Relaxed surfaces of Mn8Sb5Sn3Ca4K4 (P4mm)

Miller indices refer to the conventional cell with roughly a = 6.4 Å, c = 15.8 Å. A slab's termination, or an adsorbate's site, needn't be the most stable one. Unless it was free, the lattice is the bulk crystal's, which may come from another functional.

A (001) slab (4 Ca, 4 K, 8 Mn, 5 Sb and 3 Sn atoms), relaxed in r2SCAN with the first 8 atoms held:
24
Lattice="6.434 0 0 0 6.434 0 0 0 28.8231" pbc="T T F"
Sb 0 0 12.386
Sn 3.217 3.217 12.46
Ca 3.217 0 13.183
Ca 0 3.217 13.183
Ca 0 0 15.741
Ca 3.217 3.217 15.738
Sn 3.217 0 16.457
Sn 0 3.217 16.457
K 3.217 3.217 7.724
K 0 0 7.755
Sb 3.217 0 9.15
Sb 0 3.217 9.15
Mn 1.647 1.647 10.726
Mn 4.787 1.647 10.727
Mn 1.647 4.787 10.727
Mn 4.786 4.786 10.726
Mn 1.61 1.61 18.144
Mn 4.824 1.61 18.144
Mn 1.61 4.824 18.144
Mn 4.824 4.824 18.144
Sb 0 0 19.733
Sb 3.217 3.217 19.741
K 3.217 0 21.069
K 0 3.217 21.069
